Relaxed structures from a DFT study of C on Si's site at the 90° Shockley partial in Si (Fd-3m)

They can include metastable forms and reference structures, such as a clean host or a free molecule. Learned potentials proposed many of the starting structures, and made any amorphous part.

The defect in the dipole's cell (CSi575, charge -2), relaxed in r2SCAN:
576
Lattice="18.8602 -18.9094 0.0129 21.0645 18.9094 -0.0214 0 0 15.3992" pbc="T T T"
Si 19.636 -16.152 0.032
Si 21.824 -15.35 0.027
Si 15.066 -13.005 0.024
Si 21.736 -12.993 0.017
Si 17.287 -12.206 0.023
Si 23.92 -12.161 0.012
Si 10.549 -9.878 0.021
Si 17.261 -9.839 0.016
Si 23.897 -9.82 0.005
Si 19.486 -9.051 0.011
Si 19.521 -6.689 0.009
Si 8.256 -5.891 0.015
Si 15.069 -5.896 0.006
Si 21.75 -5.897 0.002
Si 28.331 -5.92 0.003
Si 34.746 -3.565 0.048
Si 8.182 -3.516 0.004
Si 15.171 -3.529 0.003
Si 21.865 -3.537 0
Si 3.671 -2.762 0.03
Si 17.446 -2.753 0.001
Si 17.749 -0.403 0.008
Si 1.074 0.394 0.05
Si 20.269 2.749 0
Si 34.013 2.699 0.033
Si 7.34 2.791 0.005
Si 13.746 2.898 0.014
Si 22.523 3.536 -0.001
Si 36.217 3.54 0.018
Si 15.955 3.613 0.003
Si 29.371 5.796 0.021
Si 22.622 5.896 0
Si 16.013 5.95 0.005
Si 31.611 6.628 0.01
Si 18.225 6.719 0
Si 24.87 6.664 0.004
Si 24.893 9.033 0.004
Si 18.24 9.067 0.007
Si 27.131 9.811 0.017
Si 13.838 9.852 0.018
Si 20.451 9.853 0.001
Si 13.799 12.189 0.047
Si 20.409 12.21 0.006
Si 27.101 12.19 0.007
Si 15.985 12.997 0.018
Si 22.622 12.992 0.003
Si 22.525 15.352 0.007
Si 18.063 16.151 0.023
Si 30.526 -2.564 0.088
Si 3.341 -0.402 0.092
Si 36.577 -0.405 0.054
Si 34.304 0.338 0.098
Si 7.628 0.426 0.078
Si 29.358 3.396 0.054
C 30.604 -0.719 0.162
Si 13.351 0.615 0.261
Si 11.137 0.618 1.256
Si 11.719 -3.428 1.808
Si 27.892 -0.447 1.831
Si 10.58 2.87 1.76
Si 18.422 -12.989 1.946
Si 25.024 -12.957 1.923
Si 13.905 -12.249 1.949
Si 20.628 -12.197 1.94
Si 13.898 -9.861 1.935
Si 20.599 -9.84 1.933
Si 27.186 -9.811 1.899
Si 9.431 -9.053 1.947
Si 16.135 -9.058 1.943
Si 29.402 -9.079 1.917
Si 22.806 -9.038 1.931
Si 29.39 -6.759 1.914
Si 16.17 -6.682 1.942
Si 22.841 -6.688 1.925
Si 9.433 -6.647 1.935
Si 18.417 -5.902 1.935
Si 25.054 -5.902 1.914
Si 11.685 -5.828 1.873
Si 25.168 -3.552 1.912
Si 18.526 -3.538 1.936
Si 27.38 -2.766 1.914
Si 14.058 -2.7 1.907
Si 20.779 -2.748 1.922
Si 21.068 -0.397 1.906
Si 30.411 0.076 1.867
Si 23.347 0.38 1.85
Si 37.693 0.403 1.942
Si 30.499 2.496 1.94
Si 23.639 2.731 1.91
Si 4.074 2.76 1.942
Si 16.97 2.761 1.932
Si 32.764 3.401 1.938
Si 19.199 3.549 1.927
Si 25.938 3.466 1.904
Si 6.225 3.609 1.909
Si 12.713 3.736 1.918
Si 25.998 5.845 1.915
Si 32.739 5.803 1.933
Si 19.297 5.906 1.925
Si 12.734 6.044 1.926
Si 21.525 6.696 1.924
Si 8.341 6.774 1.859
Si 14.946 6.755 1.929
Si 28.271 9.004 1.94
Si 14.943 9.086 1.937
Si 21.552 9.057 1.927
Si 23.78 9.839 1.927
Si 17.143 9.866 1.929
Si 17.097 12.211 1.933
Si 23.749 12.205 1.93
Si 19.294 12.999 1.931
Si 25.975 13 1.931
Si 19.192 15.351 1.933
Si 21.383 16.144 1.93
Si 21.066 18.504 1.94
Si 16.319 -16.145 1.96
Si 18.52 -15.346 1.957
Si 31.552 -5.911 1.968
Si 31.495 -3.566 1.999
Si 4.828 -3.541 1.957
Si 7.052 -2.71 1.962
Si 33.651 -2.737 1.967
Si 14.533 -0.371 2.007
Si 33.043 -0.435 1.976
Si 4.473 0.411 2.012
Si 16.752 0.405 1.955
Si 28.263 6.599 1.956
Si 6.788 -0.342 2.113
Si 11.233 -0.341 3.465
Si 26.631 0.32 3.674
Si 9.468 3.687 3.695
Si 26.089 -9.063 3.833
Si 26.096 -6.737 3.839
Si 12.791 -6.637 3.828
Si 28.307 -6.027 3.841
Si 21.752 -5.897 3.848
Si 28.334 -3.723 3.829
Si 21.866 -3.542 3.841
Si 24.096 -2.755 3.826
Si 10.656 -2.65 3.756
Si 24.382 -0.407 3.783
Si 34.352 0.359 3.78
Si 27.029 2.649 3.842
Si 13.687 2.787 3.824
Si 20.28 2.75 3.847
Si 22.536 3.534 3.833
Si 22.633 5.899 3.841
Si 9.45 6.013 3.761
Si 18.207 6.697 3.848
Si 24.884 6.669 3.836
Si 11.642 6.785 3.846
Si 18.229 9.05 3.848
Si 24.911 9.047 3.845
Si 11.635 9.106 3.848
Si 19.644 -16.147 3.883
Si 21.83 -15.343 3.879
Si 15.075 -13.004 3.87
Si 21.734 -12.992 3.866
Si 17.294 -12.207 3.87
Si 23.925 -12.192 3.858
Si 10.546 -9.886 3.868
Si 17.268 -9.843 3.863
Si 23.891 -9.848 3.852
Si 19.491 -9.054 3.859
Si 12.774 -9.038 3.852
Si 19.528 -6.694 3.854
Si 15.053 -5.87 3.864
Si 8.319 -5.811 3.868
Si 34.772 -3.562 3.861
Si 15.129 -3.492 3.868
Si 8.306 -3.394 3.86
Si 3.648 -2.771 3.874
Si 17.424 -2.739 3.862
Si 3.326 -0.408 3.882
Si 17.731 -0.388 3.916
Si 36.623 -0.396 3.857
Si 1.091 0.401 3.866
Si 13.432 0.428 3.899
Si 20.006 0.397 3.86
Si 34.009 2.712 3.857
Si 7.295 2.893 3.86
Si 29.388 3.286 3.899
Si 36.22 3.542 3.859
Si 15.903 3.562 3.851
Si 29.386 5.727 3.878
Si 15.99 5.916 3.852
Si 31.612 6.617 3.858
Si 20.441 9.842 3.852
Si 27.153 9.844 3.853
Si 13.841 9.867 3.855
Si 13.809 12.202 3.863
Si 20.402 12.199 3.853
Si 27.144 12.24 3.851
Si 15.997 13 3.856
Si 22.612 12.984 3.853
Si 22.509 15.341 3.853
Si 18.085 16.157 3.856
Si 30.468 -2.862 3.999
Si 7.7 0.602 4.13
Si 30.016 -0.578 4.349
Si 9.905 0.608 5.128
Si 27.8 -0.593 5.463
Si 10.446 2.853 5.628
Si 11.707 -3.437 5.742
Si 27.33 -2.863 5.736
Si 23.347 0.392 5.726
Si 25.909 3.498 5.746
Si 8.356 6.753 5.712
Si 16.307 -16.15 5.811
Si 18.512 -15.354 5.81
Si 18.418 -12.994 5.799
Si 25.023 -12.943 5.796
Si 13.94 -12.21 5.793
Si 20.625 -12.203 5.794
Si 13.915 -9.834 5.777
Si 20.592 -9.847 5.787
Si 27.195 -9.823 5.753
Si 9.428 -9.059 5.792
Si 22.799 -9.052 5.777
Si 29.399 -9.054 5.786
Si 16.15 -9.047 5.785
Si 9.43 -6.656 5.79
Si 16.182 -6.679 5.779
Si 22.826 -6.704 5.774
Si 29.397 -6.732 5.788
Si 31.6 -5.98 5.829
Si 18.427 -5.901 5.777
Si 25.037 -5.928 5.763
Si 11.677 -5.836 5.767
Si 4.813 -3.559 5.79
Si 25.118 -3.589 5.757
Si 18.539 -3.541 5.773
Si 33.707 -2.775 5.8
Si 7.022 -2.713 5.777
Si 14.017 -2.694 5.817
Si 20.792 -2.746 5.765
Si 21.094 -0.398 5.768
Si 33.463 -0.407 5.776
Si 4.31 0.404 5.836
Si 16.594 0.413 5.839
Si 37.732 0.404 5.77
Si 23.625 2.743 5.76
Si 4.077 2.771 5.792
Si 16.957 2.758 5.779
Si 19.194 3.543 5.769
Si 32.863 3.498 5.8
Si 6.234 3.63 5.804
Si 12.659 3.59 5.751
Si 12.702 5.937 5.756
Si 19.295 5.904 5.772
Si 25.986 5.866 5.763
Si 32.785 5.87 5.785
Si 28.252 6.611 5.775
Si 14.911 6.718 5.772
Si 21.526 6.687 5.768
Si 21.551 9.048 5.773
Si 28.266 9.01 5.773
Si 14.924 9.063 5.778
Si 17.135 9.837 5.771
Si 23.78 9.827 5.772
Si 17.1 12.182 5.767
Si 23.744 12.193 5.774
Si 19.294 12.992 5.778
Si 25.968 12.983 5.775
Si 19.199 15.348 5.778
Si 21.392 16.145 5.782
Si 21.121 18.513 5.785
Si 31.578 -3.66 5.874
Si 6.521 -0.376 5.89
Si 14.27 -0.331 5.944
Si 30.651 2.634 5.87
Si 31.25 0.327 6.121
Si 9.809 -0.374 7.316
Si 26.803 0.315 7.477
Si 10.403 -2.684 7.6
Si 24.475 -0.407 7.61
Si 27.037 2.675 7.649
Si 9.464 3.677 7.588
Si 9.441 6 7.639
Si 19.642 -16.15 7.737
Si 21.829 -15.348 7.73
Si 15.072 -12.998 7.726
Si 21.739 -12.99 7.719
Si 17.292 -12.202 7.725
Si 23.923 -12.159 7.713
Si 10.548 -9.874 7.721
Si 17.263 -9.836 7.716
Si 23.9 -9.817 7.705
Si 12.783 -9.056 7.703
Si 19.488 -9.049 7.711
Si 26.106 -9.033 7.679
Si 12.813 -6.67 7.678
Si 19.522 -6.688 7.708
Si 26.129 -6.693 7.688
Si 8.255 -5.892 7.714
Si 15.069 -5.895 7.705
Si 21.75 -5.896 7.699
Si 28.339 -5.923 7.708
Si 28.385 -3.578 7.705
Si 34.799 -3.623 7.701
Si 8.179 -3.516 7.705
Si 15.17 -3.528 7.702
Si 21.863 -3.537 7.695
Si 3.672 -2.764 7.731
Si 17.445 -2.751 7.697
Si 24.1 -2.748 7.678
Si 17.752 -0.401 7.702
Si 36.726 -0.405 7.712
Si 19.997 0.399 7.675
Si 34.515 0.369 7.688
Si 34.017 2.704 7.736
Si 7.339 2.79 7.705
Si 20.271 2.751 7.695
Si 13.746 2.899 7.712
Si 29.346 3.413 7.722
Si 22.527 3.535 7.687
Si 36.225 3.547 7.725
Si 15.954 3.619 7.7
Si 29.367 5.807 7.709
Si 22.624 5.896 7.695
Si 16.01 5.959 7.701
Si 31.61 6.635 7.705
Si 11.645 6.745 7.677
Si 18.224 6.721 7.698
Si 24.874 6.661 7.693
Si 24.894 9.03 7.7
Si 11.641 9.068 7.682
Si 18.238 9.069 7.701
Si 13.846 9.834 7.716
Si 27.135 9.798 7.707
Si 20.451 9.851 7.7
Si 13.82 12.165 7.744
Si 20.41 12.207 7.704
Si 27.102 12.182 7.702
Si 16.013 12.952 7.697
Si 22.623 12.99 7.703
Si 22.526 15.35 7.706
Si 18.098 16.138 7.709
Si 30.598 -2.852 7.835
Si 3.35 -0.402 7.804
Si 1.09 0.397 7.769
Si 7.623 0.425 7.78
Si 13.352 0.616 7.96
Si 31.142 -0.611 8.323
Si 11.137 0.617 8.955
Si 33.312 -0.601 9.43
Si 11.719 -3.427 9.508
Si 27.605 -0.424 9.541
Si 23.331 0.385 9.539
Si 10.58 2.869 9.46
Si 18.42 -12.991 9.648
Si 25.023 -12.96 9.624
Si 13.893 -12.26 9.648
Si 20.627 -12.199 9.642
Si 13.891 -9.867 9.636
Si 20.596 -9.841 9.634
Si 27.185 -9.817 9.601
Si 9.429 -9.053 9.648
Si 16.13 -9.064 9.643
Si 29.402 -9.091 9.617
Si 22.804 -9.04 9.631
Si 29.394 -6.771 9.62
Si 16.166 -6.686 9.641
Si 22.835 -6.689 9.624
Si 9.432 -6.646 9.635
Si 18.413 -5.905 9.633
Si 25.049 -5.905 9.613
Si 11.684 -5.828 9.573
Si 25.144 -3.552 9.609
Si 18.521 -3.54 9.632
Si 33.737 -2.892 9.646
Si 27.361 -2.783 9.634
Si 14.058 -2.699 9.607
Si 20.773 -2.749 9.616
Si 21.057 -0.397 9.599
Si 23.63 2.735 9.606
Si 4.075 2.758 9.645
Si 16.972 2.765 9.629
Si 32.731 3.377 9.646
Si 25.926 3.474 9.6
Si 6.226 3.606 9.61
Si 19.201 3.551 9.625
Si 12.714 3.734 9.618
Si 32.718 5.791 9.63
Si 19.297 5.909 9.625
Si 25.993 5.851 9.613
Si 12.735 6.042 9.626
Si 21.527 6.694 9.622
Si 8.341 6.769 9.56
Si 14.947 6.754 9.632
Si 28.269 9.004 9.639
Si 14.945 9.084 9.646
Si 21.551 9.055 9.627
Si 23.781 9.836 9.625
Si 17.147 9.858 9.632
Si 17.104 12.201 9.639
Si 23.747 12.203 9.631
Si 19.299 12.993 9.634
Si 25.975 12.994 9.63
Si 19.199 15.344 9.637
Si 21.387 16.142 9.633
Si 16.317 -16.15 9.666
Si 18.519 -15.349 9.661
Si 31.588 -6.01 9.707
Si 4.825 -3.545 9.659
Si 7.05 -2.712 9.664
Si 14.536 -0.37 9.705
Si 4.47 0.409 9.726
Si 16.757 0.407 9.652
Si 37.692 0.398 9.672
Si 30.381 2.639 9.717
Si 28.259 6.599 9.658
Si 21.068 18.501 9.659
Si 31.565 -3.691 9.766
Si 6.786 -0.344 9.819
Si 29.803 0.336 9.956
Si 11.236 -0.341 11.164
Si 9.469 3.685 11.396
Si 26.085 -9.068 11.532
Si 26.088 -6.741 11.539
Si 12.79 -6.638 11.528
Si 28.301 -6.037 11.54
Si 21.743 -5.904 11.548
Si 28.324 -3.731 11.544
Si 21.848 -3.548 11.539
Si 24.073 -2.759 11.53
Si 10.657 -2.649 11.456
Si 24.3 -0.405 11.505
Si 36.521 -0.414 11.539
Si 34.195 0.321 11.481
Si 26.519 0.354 11.451
Si 13.689 2.787 11.524
Si 20.28 2.75 11.548
Si 22.535 3.533 11.537
Si 22.633 5.898 11.543
Si 9.45 6.01 11.462
Si 24.884 6.668 11.54
Si 11.642 6.778 11.546
Si 24.91 9.047 11.546
Si 19.642 -16.151 11.585
Si 21.828 -15.347 11.579
Si 15.056 -13.023 11.57
Si 21.731 -12.995 11.567
Si 17.28 -12.22 11.57
Si 23.923 -12.195 11.558
Si 10.544 -9.887 11.569
Si 17.258 -9.854 11.563
Si 23.888 -9.852 11.552
Si 19.483 -9.062 11.558
Si 12.771 -9.04 11.553
Si 19.519 -6.701 11.553
Si 15.052 -5.871 11.564
Si 8.319 -5.811 11.569
Si 34.795 -3.598 11.606
Si 15.13 -3.492 11.568
Si 8.306 -3.394 11.56
Si 3.644 -2.774 11.578
Si 17.425 -2.739 11.561
Si 3.313 -0.412 11.595
Si 17.733 -0.388 11.615
Si 1.07 0.395 11.591
Si 13.436 0.428 11.598
Si 20.009 0.397 11.564
Si 26.989 2.679 11.563
Si 33.969 2.689 11.555
Si 7.297 2.891 11.561
Si 36.194 3.52 11.557
Si 15.906 3.561 11.552
Si 29.36 5.776 11.619
Si 15.992 5.915 11.555
Si 31.602 6.615 11.564
Si 18.207 6.7 11.552
Si 11.635 9.098 11.551
Si 18.228 9.054 11.558
Si 13.846 9.843 11.58
Si 20.441 9.842 11.555
Si 27.152 9.844 11.555
Si 13.818 12.171 11.619
Si 20.399 12.199 11.562
Si 27.143 12.239 11.551
Si 16.003 12.971 11.574
Si 22.61 12.982 11.556
Si 22.504 15.341 11.561
Si 18.089 16.152 11.561
Si 30.457 -2.868 11.685
Si 29.333 3.365 11.695
Si 7.704 0.6 11.831
Si 29.896 -0.613 12.136
Si 9.91 0.608 12.828
Si 27.706 -0.619 13.199
Si 10.448 2.853 13.328
Si 11.709 -3.436 13.441
Si 27.293 -2.898 13.448
Si 8.355 6.752 13.411
Si 16.288 -16.161 13.507
Si 18.498 -15.365 13.505
Si 18.407 -13.004 13.498
Si 25.022 -12.944 13.496
Si 13.92 -12.233 13.494
Si 20.616 -12.211 13.492
Si 13.905 -9.851 13.476
Si 20.585 -9.854 13.486
Si 27.192 -9.824 13.453
Si 9.428 -9.058 13.494
Si 16.141 -9.057 13.485
Si 22.791 -9.06 13.476
Si 29.397 -9.057 13.484
Si 9.431 -6.655 13.49
Si 16.177 -6.687 13.478
Si 22.815 -6.712 13.474
Si 29.388 -6.737 13.49
Si 18.423 -5.906 13.478
Si 25.023 -5.939 13.464
Si 31.572 -5.938 13.547
Si 11.678 -5.835 13.466
Si 4.813 -3.56 13.49
Si 25.087 -3.603 13.459
Si 18.536 -3.545 13.474
Si 33.68 -2.777 13.51
Si 7.022 -2.714 13.477
Si 14.019 -2.694 13.517
Si 20.788 -2.75 13.471
Si 21.082 -0.4 13.483
Si 33.312 -0.434 13.527
Si 4.315 0.404 13.535
Si 16.597 0.411 13.54
Si 23.33 0.393 13.469
Si 37.61 0.38 13.489
Si 23.615 2.744 13.473
Si 4.078 2.77 13.491
Si 16.959 2.755 13.48
Si 32.817 3.448 13.509
Si 19.196 3.542 13.471
Si 25.894 3.503 13.481
Si 6.234 3.629 13.504
Si 12.661 3.589 13.451
Si 32.761 5.834 13.485
Si 12.703 5.935 13.458
Si 19.296 5.902 13.474
Si 25.981 5.872 13.477
Si 28.239 6.639 13.509
Si 14.914 6.709 13.48
Si 21.527 6.686 13.47
Si 21.552 9.048 13.476
Si 28.26 9.029 13.488
Si 14.928 9.051 13.497
Si 17.132 9.843 13.486
Si 23.78 9.826 13.474
Si 17.093 12.192 13.5
Si 23.744 12.193 13.475
Si 19.286 12.999 13.486
Si 25.968 12.983 13.476
Si 19.185 15.357 13.496
Si 21.38 16.147 13.489
Si 21.045 18.507 13.49
Si 31.529 -3.602 13.612
Si 6.525 -0.377 13.59
Si 14.271 -0.332 13.644
Si 30.608 2.536 13.624
Si 31.057 0.154 14
Si 9.813 -0.374 15.014
Si 10.405 -2.684 15.299
Si 24.503 -0.408 15.335
Si 26.847 0.287 15.254
Si 9.464 3.679 15.287
Si 9.441 6.002 15.338
Si 12.783 -9.058 15.402
Si 26.102 -9.033 15.377
Si 12.813 -6.671 15.377
Si 26.125 -6.695 15.386
Si 28.403 -3.581 15.391
Si 24.101 -2.748 15.391
Si 19.992 0.398 15.388
Si 27.048 2.656 15.364
Si 11.645 6.748 15.377
Si 11.638 9.071 15.383
